Relaxed structures from a DFT study of interstitial H near the interface of HfO2/SiO2 on Si(110)

They can include metastable forms and reference structures, such as a clean host or a free molecule. Learned potentials proposed many of the starting structures, and made any amorphous part.

A periodic cell (H5Hf34O130Si122, charge -1), relaxed in r2SCAN:
291
Lattice="10.8885 0 0 0 11.549 0 -0.6497 0.8591 35.8661" pbc="T T T"
Si 2.397 5.872 0.138
Si 6.732 7.973 0.244
Si 2.548 9.867 0.231
Si 8.038 5.991 0.307
Si 1.159 7.926 0.293
Si 7.91 10.047 0.309
Si 6.773 3.965 0.356
Si 1.238 0.24 0.52
Si 6.501 0.394 0.488
Si 8.125 2.047 0.468
Si 2.582 2.16 0.461
Si 1.101 3.965 0.522
Si 3.928 5.978 2.061
Si 5.317 7.92 2.17
Si 3.891 9.812 2.213
Si 5.359 4.08 2.275
Si 9.338 5.996 2.302
Si 10.724 7.932 2.277
Si 9.326 9.87 2.255
Si 5.191 0.22 2.379
Si 10.775 0.182 2.422
Si 9.441 2.109 2.389
Si 3.934 2.192 2.368
Si 10.697 4.071 2.437
Si 2.598 6.004 4.102
Si 6.641 0.204 4.233
Si 7.993 2.135 4.242
Si 6.664 4.088 4.231
Si 8.009 6.015 4.23
Si 1.195 7.912 4.204
Si 6.618 7.913 4.162
Si 2.579 9.813 4.197
Si 7.999 9.828 4.206
Si 1.249 0.201 4.29
Si 2.549 2.173 4.263
Si 1.212 4.105 4.298
Si 5.287 0.222 6.149
Si 5.292 4.084 6.141
Si 3.918 6.002 6.089
Si 5.285 7.916 6.104
Si 3.938 9.837 6.136
Si 9.363 9.833 6.146
Si 10.73 0.214 6.157
Si 3.936 2.157 6.158
Si 9.373 2.151 6.172
Si 10.731 4.09 6.218
Si 9.366 6.012 6.154
Si 10.75 7.918 6.154
Si 1.229 0.219 8.038
Si 6.613 7.918 8.044
Si 6.637 0.231 8.073
Si 2.579 2.156 8.079
Si 8.011 2.156 8.109
Si 1.214 4.078 8.145
Si 6.644 4.078 8.071
Si 2.587 5.992 8.067
Si 7.996 6.014 8.06
Si 1.235 7.933 8.074
Si 7.982 9.836 8.075
Si 2.593 9.851 8.084
Si 9.419 6.036 9.928
Si 10.706 11.755 9.886
Si 3.898 2.166 10.03
Si 9.413 2.153 10.027
Si 5.318 4.057 10.018
Si 3.923 5.964 10.035
Si 5.256 7.92 9.978
Si -0.128 7.958 9.989
Si 9.351 9.848 9.996
Si 5.281 11.783 9.997
Si -0.158 4.108 10.081
Si 3.917 9.859 10.06
Si 2.358 2.2 11.847
Si 6.87 4.053 11.82
Si 8.091 6.039 11.821
Si 6.699 7.92 11.823
Si 1.127 11.754 11.778
Si 1.249 7.918 11.906
Si 6.686 11.806 11.876
Si 8.132 2.089 12.007
Si 2.542 5.984 11.981
Si 2.552 9.884 12.023
Si 8.047 9.854 11.978
Si 1.029 4.107 12.141
Si 5.364 4.149 13.52
Si 5.175 0.507 13.629
Si 3.825 2.387 13.584
Si 5.393 8.05 13.744
Si -0.111 11.724 13.744
Si 9.287 6.032 13.824
Si 4.063 6.061 13.788
Si -0.055 7.811 13.832
Si 4.136 9.99 13.828
Si 9.492 9.706 13.905
Si 9.245 1.916 14.153
Si 10.441 4.025 14.176
O 1.268 11.839 14.699
H 5.89 0.851 14.861
H 8.289 6.247 14.908
O 6.362 8.313 15.045
O 3.261 2.828 15.102
O 5.606 4.004 15.189
O 0.875 7.816 15.22
O 3.47 5.521 15.258
O 8.746 9.335 15.336
O 8.266 1.498 15.434
O 3.93 9.833 15.462
O 0.23 4.288 15.68
Si 4.072 4.083 15.825
Si 7.262 9.261 16.004
O 6.827 10.83 16.063
Si 1.241 11.546 16.285
O 0.44 10.147 16.418
Si 7.612 0.593 16.65
Si 0.971 8.629 16.614
O 0.435 1.169 16.979
Si 3.474 9.982 16.992
O 2.665 11.393 17.023
Si -0.218 4.53 17.212
O 2.475 8.711 17.206
O 9.321 5.428 17.339
O 4.011 3.998 17.403
O 6.545 1.438 17.546
O 7.166 8.619 17.465
O 0.022 8.009 17.731
O 8.753 11.595 17.66
O 10.283 3.171 17.985
O 0.948 5.253 18.06
O 4.552 10.01 18.198
Si 0.383 1.964 18.368
Si 8.612 5.815 18.724
O 7.019 5.952 18.698
O 1.833 2.414 18.946
Si 6.517 1.838 19.135
O 8.975 7.392 19.139
Hf 3.632 3.852 19.331
Hf 6.862 7.992 19.308
Si 10.484 8.027 19.273
O 7.327 3.197 19.356
O -0.188 1.053 19.615
Hf 9.042 11.131 19.557
O 4.985 2.153 19.689
Si 1.166 5.533 19.668
O 4.796 7.952 19.743
O 2.754 5.63 19.822
Si 4.289 9.539 19.761
O 7.224 0.635 20.021
O 10.377 9.469 19.989
O 8.983 5.06 20.104
O 0.511 6.972 20.069
O 7.731 9.608 20.116
O 2.75 9.715 20.149
O 5.006 4.902 20.463
O 0.51 4.361 20.565
Hf 6.979 4.607 20.722
O 5.282 10.159 20.868
Hf 1.52 1.629 21.005
O 2.925 3.104 21.078
O 6.709 6.788 21.119
O 3.093 0.58 21.499
Hf 4.564 6.729 21.544
O 9.035 11.274 21.573
Hf 4.528 2.179 21.849
Hf 6.924 10.855 21.891
O 6.324 3.135 22.027
Hf 10.052 4.818 22.014
O 0.67 11.333 21.964
O 9.416 7.401 22.113
Hf 2.361 10.125 22.07
Hf 9.94 9.406 22.267
O 3.299 8.136 22.353
O 7.99 5.036 22.534
O 5.556 0.629 22.554
O 0.894 8.723 22.698
O 0.983 2.229 22.82
O 9.424 2.973 22.774
O 3.449 5.592 22.795
O 7.886 9.266 22.936
O 0.515 5.691 23.04
Hf 7.692 7.087 23.023
Hf 10.109 0.919 23.193
O 5.619 7.451 23.226
O 8.062 0.876 23.582
Hf 1.842 7.071 23.609
O 3.646 10.427 23.566
O 3.777 2.776 23.688
Hf 7.528 2.936 23.729
O 9.932 10.575 23.922
O 6.085 10.267 24.335
Hf 4.407 8.691 24.369
O 6.073 4.571 24.477
Hf 4.098 4.784 24.524
Hf 4.816 11.886 24.486
H 2.43 8.735 24.613
Hf 1.827 2.337 24.712
O 8.497 6.345 24.781
O 6.089 1.876 24.88
O 0.075 1.278 25.006
O 3.527 6.822 24.962
Hf 8.124 10.436 25.135
O 2.128 4.276 25.216
O 2.981 0.814 25.259
O 0.774 6.797 25.45
O 8.059 3.309 25.657
O 9.374 8.934 25.66
Hf 7.265 5.235 26.134
O 6.124 6.844 26.148
Hf 9.816 7.184 26.143
O 8.755 11.962 26.288
O 4.515 9.12 26.377
O 5.064 11.686 26.515
O 4.018 5.195 26.656
Hf 6.607 2.092 26.789
Hf 1.88 5.597 26.81
O 1.565 2.079 26.871
O 7.271 9.858 26.853
Hf -0.256 12.056 26.965
O 4.512 2.389 27.331
Hf 4.576 7.239 27.259
O 1.656 10.797 27.299
Hf 3.155 0.754 27.377
O 8.642 6.031 27.421
O 6.429 3.966 27.54
O 0.207 4.731 27.598
O 2.486 7.441 27.615
Hf 5.678 10.217 27.781
O -0.192 7.509 28.04
Hf 1.197 8.979 28.228
O 6.764 0.909 28.423
O 10.346 1.792 28.356
Hf 4.495 4.09 28.403
O 10.337 10.42 28.411
O 2.524 4.431 28.477
Hf 1.026 2.995 28.66
O 5.316 8.482 28.772
O 5.047 5.998 28.901
Hf 9.83 5.66 29.046
O 4.172 11.325 28.967
O 2.523 1.731 29.279
O 8.3 4.588 29.757
Si 9.666 10.574 29.883
Si 7.274 0.864 29.968
O 1.827 8.963 30.047
O 8.128 11.041 29.971
O 0.214 4.25 30.157
O 4.696 3.18 30.31
O 8.22 2.088 30.413
Hf 5.476 7.215 30.446
Hf 4.053 1.037 30.518
O 9.682 9.128 30.542
O 9.787 6.65 30.769
O 7.346 7.708 30.752
O -0.295 11.575 30.757
O 5.973 0.747 30.905
Si 8.167 3.598 31.011
Si 8.88 7.9 31.206
O 4.087 8.307 31.291
Si 2.499 8.425 31.432
O 5.011 5.565 31.561
Si 0.072 3.819 31.727
Si 5.234 3.993 31.661
O 0.557 2.268 31.778
O 1.868 6.982 31.846
O 6.812 3.728 31.877
Si -0.141 0.841 32.124
O 9.386 3.862 32.08
O 3.265 11.755 32.117
O 1.055 4.661 32.694
O 2.134 9.407 32.664
O 4.4 3.184 32.818
O 8.82 8.243 32.799
O 9.312 1.039 32.866
Si 1.302 6.207 33.132
Si 2.31 10.94 33.126
O 0.837 11.604 33.131
O -0.142 6.711 33.623
Si 9.562 7.677 34.09
Si 8.986 1.146 34.441
Si 4.346 3.108 34.431
O 2.282 6.417 34.441
O 2.782 10.902 34.698
O 8.153 2.483 34.866
O 2.805 3.106 34.925
H 5.171 8.787 34.927
O 8.209 11.333 34.884
O 5.027 1.732 34.984
O 5.106 4.449 34.969
O 8.504 6.82 34.966
O 10.22 8.865 34.986
O -0.486 1.292 35.176
H -0.495 4.642 35.252

A periodic cell (H5Hf34O130Si122, charge -1), relaxed in r2SCAN:
291
Lattice="10.8885 0 0 0 11.549 0 -0.6497 0.8591 35.8661" pbc="T T T"
Si 2.39 5.866 0.162
Si 2.551 9.883 0.214
Si 6.744 3.987 0.346
Si 8.022 6.011 0.275
Si 1.171 7.93 0.286
Si 6.718 7.993 0.255
Si 2.611 2.159 0.447
Si 7.9 10.062 0.36
Si 6.486 0.399 0.525
Si 1.106 3.949 0.529
Si 1.258 0.25 0.574
Si 8.079 2.082 0.564
Si 3.913 5.986 2.079
Si 5.304 7.925 2.177
Si 3.878 9.814 2.209
Si 5.344 4.096 2.272
Si 9.336 5.995 2.272
Si 10.726 7.933 2.268
Si 9.331 9.869 2.28
Si 5.167 0.223 2.399
Si 9.438 2.114 2.441
Si 3.931 2.204 2.371
Si 10.696 4.07 2.442
Si 10.774 0.186 2.458
Si 2.586 6.007 4.114
Si 6.633 0.201 4.241
Si 6.658 4.093 4.224
Si 8.01 6.014 4.212
Si 1.182 7.91 4.204
Si 6.614 7.909 4.159
Si 2.566 9.809 4.194
Si 7.992 9.825 4.216
Si 1.247 0.202 4.313
Si 7.98 2.135 4.271
Si 2.539 2.178 4.261
Si 1.203 4.108 4.306
Si 5.284 4.082 6.135
Si 3.909 5.997 6.094
Si 9.356 6.007 6.147
Si 5.277 7.908 6.096
Si 3.93 9.829 6.128
Si 5.275 0.216 6.152
Si 10.719 0.21 6.166
Si 9.362 2.147 6.189
Si 3.93 2.155 6.15
Si 10.719 4.086 6.222
Si 10.738 7.913 6.151
Si 9.354 9.829 6.15
Si 1.222 0.211 8.035
Si 6.603 7.907 8.031
Si 6.625 0.222 8.076
Si 2.571 2.149 8.069
Si 7.995 2.149 8.115
Si 1.205 4.068 8.145
Si 6.633 4.071 8.066
Si 2.575 5.982 8.068
Si 7.985 6.003 8.053
Si 1.223 7.921 8.068
Si 2.583 9.84 8.074
Si 7.969 9.826 8.069
Si 9.405 6.014 9.924
Si 10.686 11.744 9.869
Si 9.397 2.142 10.024
Si 3.891 2.156 10.017
Si 5.308 4.047 10.014
Si 3.912 5.949 10.032
Si -0.145 7.936 9.977
Si 5.245 7.902 9.956
Si 3.908 9.845 10.046
Si 9.34 9.832 9.981
Si 5.269 11.772 9.998
Si -0.167 4.091 10.08
Si 1.111 11.747 11.749
Si 2.351 2.184 11.828
Si 6.846 4.04 11.827
Si 8.089 6.012 11.828
Si 6.695 7.891 11.788
Si 1.241 7.885 11.883
Si 6.67 11.792 11.883
Si 8.111 2.083 11.998
Si 2.539 5.956 11.983
Si 8.028 9.838 11.951
Si 2.516 9.863 11.986
Si 1.02 4.087 12.141
Si 5.346 4.107 13.54
Si 5.14 0.457 13.627
Si 3.805 2.349 13.576
Si 5.368 8.018 13.684
Si -0.14 11.741 13.7
Si 4.05 6.02 13.803
Si 9.289 6.012 13.838
Si -0.067 7.798 13.799
Si 9.499 9.706 13.842
Si 4.091 9.942 13.774
Si 9.217 1.922 14.136
Si 10.464 4.011 14.201
O 1.232 0.355 14.656
H 5.816 0.746 14.895
H 8.294 6.239 14.924
O 6.369 8.329 14.941
O 3.219 2.792 15.083
O 5.57 3.947 15.21
O 0.848 7.813 15.199
O 3.456 5.483 15.276
O 8.766 9.337 15.275
O 8.208 1.484 15.387
O 3.859 9.736 15.399
O 0.31 4.253 15.686
Si 4.031 4.028 15.837
Si 7.286 9.215 15.933
O 6.84 10.774 16.083
Si 1.226 11.574 16.231
O 0.418 10.176 16.338
Si 7.584 0.579 16.617
Si 0.916 8.656 16.573
Si 3.43 9.968 16.926
O 2.668 11.402 16.919
O 0.436 1.167 16.992
Si -0.053 4.538 17.235
O 2.402 8.73 17.208
O 7.233 8.446 17.325
O 3.928 3.894 17.411
O 9.498 5.447 17.367
O 6.482 1.393 17.501
O 8.766 11.672 17.622
O -0.077 8.074 17.68
O 1.131 5.295 18.045
O 10.456 3.209 18.066
O 4.508 10.009 18.121
Si 0.446 1.909 18.412
O 7.129 5.874 18.591
Si 8.709 5.758 18.726
O 1.905 2.225 19.025
Si 6.469 1.779 19.092
Hf 6.866 7.903 19.171
Si 10.495 8.054 19.244
O 7.327 3.108 19.314
O 9.03 7.319 19.251
Hf 3.629 3.739 19.358
Hf 9.034 11.158 19.498
O -0.178 1.005 19.637
O 4.838 7.946 19.575
O 4.963 2.043 19.71
Si 1.311 5.64 19.654
Si 4.219 9.49 19.666
O 7.646 9.658 19.773
O 2.89 5.654 19.891
O 7.182 0.586 19.971
O 0.643 7.086 20.006
O 10.328 9.479 19.985
O 9.031 4.929 20.078
O 2.719 9.796 20.137
O 5.107 4.801 20.184
O 0.661 4.466 20.533
Hf 6.992 4.525 20.664
O 5.184 10.139 20.797
O 6.759 6.68 21.002
Hf 1.587 1.369 21.076
O 2.962 2.915 21.115
Hf 4.548 6.629 21.411
O 8.959 11.323 21.547
Hf 6.891 10.692 21.632
O 3.159 11.979 21.822
Hf 4.554 2.05 21.944
Hf 10.077 4.333 21.886
O 6.288 3.135 22.027
O 3.325 8.018 21.997
O 0.646 11.188 22.019
Hf 10.064 9.492 22.239
Hf 2.631 9.873 22.221
O 7.891 9.034 22.276
O 9.211 2.634 22.469
O 8.143 4.982 22.531
O 9.843 7.452 22.53
O 3.921 5.243 22.592
O 5.74 12.056 22.668
O 0.88 2.162 22.775
Hf 7.821 7.078 22.844
O 1.024 8.864 23.014
Hf 10.053 0.86 23.203
O 5.739 7.398 23.153
O 0.114 5.141 23.32
O 3.701 2.654 23.698
Hf 7.48 3.01 23.728
Hf 0.731 6.951 23.787
O 3.981 10.058 23.781
O 9.558 10.443 23.87
O 8.222 1.038 24.11
Hf 3.906 4.664 24.419
O 6.543 10.156 24.408
O 5.982 4.722 24.452
O 2.366 6.194 24.597
Hf 5.176 8.596 24.617
Hf 5.179 11.753 24.64
Hf 1.928 2.034 24.759
O 8.234 7.029 24.843
O 6.022 2.073 24.852
O 0.16 0.946 24.987
O 3.332 0.637 25.424
O 2.092 3.874 25.367
O 8.129 3.622 25.544
H 3.664 7.835 25.477
Hf 8.28 10.847 25.48
O 0.079 7.036 25.627
Hf 7.141 5.477 25.96
O 5.908 7.16 26.041
O 10.017 9.881 26.242
O 3.935 5.446 26.485
Hf 9.28 7.958 26.498
O 6.24 11.71 26.462
Hf 1.753 5.603 26.577
O 4.759 9.515 26.618
O 8.743 0.821 26.691
Hf 6.915 2.22 26.737
O 1.54 1.838 26.89
O 7.643 9.374 26.927
Hf -0.128 11.935 27.09
O 4.536 2.302 27.281
O 6.327 4.198 27.285
Hf 4.388 7.446 27.323
O 8.437 6.284 27.428
O 1.743 10.757 27.448
Hf 3.207 0.733 27.512
O 2.307 7.475 27.532
O 0.123 4.733 27.576
Hf 6.057 10.164 27.939
Hf 4.49 4.108 28.198
O 2.512 4.367 28.162
O -0.439 7.681 28.155
Hf 1.078 9.016 28.276
O -0.393 1.692 28.537
O 6.801 1.902 28.675
Hf 1.012 3.037 28.657
O -0.477 10.476 28.673
Hf 9.757 5.73 28.914
O 4.817 6.061 28.877
O 5.455 8.504 28.874
O 4.508 11.428 28.918
O 2.576 1.71 29.294
O 7.945 11.318 29.504
O 8.335 4.552 29.665
Si 9.386 10.614 29.899
Si 7.304 1.208 30.009
O 0.28 4.34 30.127
O 1.751 8.934 30.077
O 4.641 3.259 30.23
O 8.89 9.17 30.332
Hf 4.159 1.123 30.532
Hf 5.326 7.145 30.512
O 8.406 2.142 30.712
O 9.742 6.745 30.655
O 6.066 0.903 30.995
Si 8.208 3.726 31.036
O 10.191 11.411 31.031
O 7.176 7.34 31.069
Si 8.704 7.83 31.202
O 4.02 8.361 31.315
Si 2.431 8.465 31.475
O 0.404 2.289 31.646
Si 5.171 4.018 31.609
O 4.762 5.551 31.612
Si 0.073 3.889 31.68
O 6.779 3.907 31.768
O 1.827 7.023 31.909
O 9.409 4.111 32.083
O 3.29 11.79 32.074
Si -0.273 0.902 32.165
O 1.107 4.637 32.682
O 8.947 8.306 32.74
O 2.054 9.498 32.657
O 4.453 3.098 32.776
O 9.272 1.198 33.003
Si 2.288 11.035 33.095
O 0.843 11.757 33.099
Si 1.301 6.18 33.165
O -0.161 6.638 33.66
Si 9.579 7.677 34.061
Si 4.377 3.073 34.4
O 2.282 6.398 34.47
Si 8.962 1.212 34.561
O 2.758 10.974 34.671
O 2.835 3.083 34.906
O 5.13 4.423 34.928
O 8.445 6.876 34.897
H 5.162 8.833 34.933
O 8.198 11.376 34.948
O 5.054 1.71 34.987
O 8.134 2.546 34.976
O 10.244 8.849 34.971
O -0.501 1.322 35.274
H -0.496 4.631 35.264

A periodic cell (H5Hf34O130Si122, charge -1), relaxed in r2SCAN:
291
Lattice="10.8885 0 0 0 11.549 0 -0.6497 0.8591 35.8661" pbc="T T T"
Si 2.387 5.858 0.121
Si 6.723 7.963 0.247
Si 2.542 9.842 0.209
Si 8.024 5.979 0.313
Si 1.147 7.909 0.295
Si 7.898 10.038 0.311
Si 6.757 3.956 0.36
Si 1.237 0.221 0.516
Si 6.488 0.384 0.49
Si 8.107 2.041 0.481
Si 2.576 2.143 0.456
Si 1.096 3.948 0.512
Si 3.916 5.965 2.054
Si 5.306 7.906 2.169
Si 3.879 9.797 2.202
Si 5.345 4.067 2.277
Si 9.331 5.979 2.303
Si 10.717 7.915 2.28
Si 9.322 9.856 2.254
Si 5.179 0.205 2.379
Si 10.778 0.163 2.425
Si 9.441 2.092 2.389
Si 3.923 2.177 2.368
Si 10.695 4.056 2.432
Si 2.591 5.989 4.101
Si 6.635 0.188 4.23
Si 7.99 2.118 4.24
Si 6.657 4.071 4.228
Si 8.002 5.998 4.23
Si 1.188 7.896 4.206
Si 6.612 7.897 4.16
Si 2.572 9.796 4.192
Si 7.994 9.811 4.205
Si 1.244 0.184 4.295
Si 2.542 2.157 4.266
Si 1.206 4.089 4.297
Si 5.283 0.205 6.148
Si 5.288 4.066 6.14
Si 3.914 5.984 6.089
Si 5.282 7.898 6.104
Si 3.935 9.819 6.13
Si 9.357 9.816 6.147
Si 10.724 0.196 6.159
Si 3.933 2.14 6.16
Si 9.367 2.134 6.171
Si 10.725 4.073 6.218
Si 9.36 5.995 6.154
Si 10.744 7.901 6.156
Si 1.226 0.2 8.038
Si 6.61 7.899 8.045
Si 6.633 0.212 8.073
Si 2.576 2.138 8.083
Si 8.006 2.138 8.109
Si 1.211 4.059 8.145
Si 6.639 4.06 8.07
Si 2.584 5.973 8.07
Si 7.993 5.995 8.061
Si 1.231 7.914 8.075
Si 2.59 9.832 8.078
Si 7.979 9.818 8.078
Si 9.42 6.014 9.926
Si 10.706 11.737 9.887
Si 3.894 2.147 10.038
Si 9.412 2.133 10.024
Si 5.315 4.038 10.019
Si 3.919 5.945 10.042
Si -0.129 7.936 9.992
Si 5.252 7.9 9.977
Si 9.352 9.829 9.999
Si 5.275 11.764 9.996
Si -0.155 4.086 10.083
Si 3.913 9.839 10.055
Si 6.872 4.032 11.816
Si 8.092 6.019 11.817
Si 6.701 7.897 11.817
Si 1.126 11.738 11.78
Si 2.367 2.18 11.869
Si 1.243 7.894 11.913
Si 6.679 11.784 11.875
Si 8.13 2.064 12.001
Si 2.547 5.965 11.998
Si 8.042 9.835 11.976
Si 2.541 9.861 12.013
Si 1.033 4.087 12.147
Si 5.377 4.125 13.524
Si 5.172 0.466 13.634
Si 3.84 2.363 13.609
Si 5.405 8.032 13.74
Si -0.112 11.698 13.745
Si 4.079 6.037 13.805
Si 9.281 6.017 13.824
Si -0.067 7.802 13.838
Si 4.124 9.953 13.807
Si 9.479 9.692 13.906
Si 9.247 1.898 14.144
Si 10.43 4.008 14.168
O 1.273 11.785 14.694
H 5.899 0.745 14.875
H 8.28 6.226 14.908
O 6.37 8.341 15.031
O 3.296 2.807 15.135
O 5.642 3.983 15.189
O 0.853 7.832 15.233
O 3.503 5.497 15.283
O 8.751 9.339 15.35
O 8.259 1.488 15.42
O 3.918 9.767 15.44
O 0.202 4.269 15.68
Si 4.119 4.062 15.847
Si 7.271 9.247 16.031
O 6.852 10.821 16.152
Si 1.275 11.532 16.286
O 0.442 10.157 16.484
Si 0.961 8.626 16.636
Si 7.649 0.604 16.672
O 0.54 1.207 16.967
Si 3.487 9.935 16.973
O 2.71 11.362 16.999
Si -0.235 4.51 17.213
O 2.47 8.686 17.216
O 4.091 3.978 17.428
O 9.291 5.387 17.361
O 7.175 8.544 17.459
O 6.602 1.47 17.575
O 8.84 11.652 17.646
O 0.03 7.989 17.758
O 10.334 3.146 18.011
O 0.924 5.261 18.04
O 4.56 9.955 18.18
Si 0.497 1.982 18.367
Si 8.62 5.808 18.755
O 7.031 5.968 18.763
O 1.941 2.44 18.951
Si 6.58 1.895 19.156
O 9.006 7.381 19.179
Si 10.526 7.992 19.309
O 7.319 3.289 19.372
Hf 3.702 3.832 19.354
Hf 6.909 8.03 19.357
Hf 9.185 11.143 19.516
O -0.036 1.04 19.61
Si 1.17 5.467 19.651
O 5.049 2.134 19.76
O 2.755 5.555 19.788
O 4.817 7.948 19.791
Si 4.322 9.539 19.758
O 7.364 0.726 20.021
O 10.467 9.442 20.023
O 7.823 9.704 19.961
O 9.024 5.055 20.132
O 0.542 6.915 20.093
O 2.804 9.747 20.213
O 0.52 4.268 20.528
O 5.025 4.931 20.561
Hf 7.01 4.681 20.784
O 5.376 10.2 20.777
Hf 1.578 1.631 21.045
O 2.985 3.08 21.11
O 6.786 6.861 21.157
O 9.165 11.327 21.531
Hf 4.675 6.77 21.59
O 3.124 0.582 21.673
Hf 7.021 10.985 21.75
Hf 4.581 2.202 21.932
Hf 10.061 4.684 22.003
O 0.721 11.293 22.048
O 6.38 3.132 22.066
Hf 2.432 10.126 22.15
O 9.516 7.468 22.186
Hf 9.995 9.441 22.284
O 3.405 8.163 22.419
O 5.534 0.568 22.593
O 8.058 5.075 22.554
O 7.856 9.398 22.682
O 0.971 2.26 22.814
O 9.402 2.906 22.813
O 3.465 5.654 22.843
O 0.581 5.575 22.945
O 0.987 8.734 22.853
Hf 10.13 0.899 23.226
Hf 7.889 7.165 23.236
O 5.752 7.359 23.291
Hf 1.791 6.972 23.546
O 8.052 0.808 23.559
O 3.777 2.904 23.725
Hf 7.521 2.919 23.796
O 3.559 10.251 23.823
O 9.939 10.528 23.979
Hf 4.641 8.62 24.407
O 6.086 10.192 24.413
O 6.055 4.524 24.508
Hf 4.82 11.808 24.52
Hf 4.092 4.832 24.559
Hf 1.84 2.389 24.736
O 8.652 6 24.834
O 6.069 1.831 24.852
O 8.628 8.419 24.869
O 0.121 1.277 25.002
O 3.35 7.097 24.967
Hf 8.091 10.392 25.035
O 3.023 0.87 25.243
O 2.092 4.355 25.213
O 0.661 6.774 25.356
O 7.982 3.262 25.748
O 6.02 6.846 26.034
Hf 9.76 7.299 26.111
Hf 7.254 5.255 26.152
O 8.859 11.816 26.226
H -0.171 9.074 26.351
O 4.572 9.165 26.415
O 5.116 11.726 26.546
O 3.928 5.299 26.64
Hf 6.47 2.147 26.803
Hf 1.757 5.655 26.833
O 1.584 2.114 26.859
O 7.377 9.796 26.855
Hf -0.225 12.009 26.953
O 4.437 2.461 27.289
Hf 4.528 7.294 27.283
O 1.671 10.852 27.283
Hf 3.155 0.763 27.388
O 8.565 6.186 27.433
O 6.337 4.034 27.557
O 0.121 4.653 27.561
O 2.466 7.497 27.554
Hf 5.78 10.224 27.785
O -0.134 7.326 28.031
Hf 1.075 8.99 28.093
O 6.808 0.973 28.401
O 10.353 1.746 28.354
Hf 4.41 4.149 28.407
O 2.447 4.493 28.468
O 10.334 10.426 28.457
Hf 0.978 2.993 28.643
O 5.363 8.51 28.779
O 4.96 6.047 28.913
Hf 9.786 5.66 29.013
O 4.213 11.356 28.956
O 2.528 1.75 29.259
O 8.245 4.578 29.712
Si 9.64 10.567 29.913
Si 7.285 0.908 29.959
O 1.709 8.943 29.959
O 8.104 11.062 29.954
O 0.183 4.269 30.133
O 4.655 3.22 30.292
O 8.246 2.102 30.438
Hf 4.046 1.053 30.511
Hf 5.402 7.245 30.475
O 9.588 9.102 30.52
O 9.706 6.628 30.754
O 7.266 7.703 30.829
O -0.322 11.532 30.819
O 5.973 0.809 30.88
Si 8.145 3.625 30.996
Si 8.819 7.879 31.219
O 3.981 8.348 31.234
Si 2.382 8.456 31.349
O 4.955 5.583 31.575
O 0.511 2.288 31.73
Si 0.042 3.845 31.702
Si 5.203 4.012 31.654
O 1.798 7.006 31.82
O 6.783 3.754 31.853
Si -0.16 0.866 32.14
O 9.358 3.911 32.065
O 3.266 11.751 32.104
O 2.016 9.451 32.578
O 1.043 4.666 32.669
O 4.391 3.176 32.81
O 8.81 8.241 32.809
O 9.297 1.065 32.884
Si 1.277 6.215 33.113
Si 2.284 10.949 33.101
O 0.851 11.694 33.164
O -0.167 6.689 33.634
Si 9.544 7.663 34.097
Si 4.341 3.097 34.424
O 2.267 6.423 34.417
Si 8.961 1.151 34.456
O 2.771 10.844 34.668
O 8.126 2.486 34.873
O 2.801 3.095 34.921
H 5.164 8.775 34.928
O 8.186 11.331 34.881
O 5.02 1.72 34.98
O 5.101 4.437 34.964
O 8.484 6.805 34.969
O 10.202 8.849 34.995
O -0.522 1.292 35.21
H -0.506 4.617 35.248
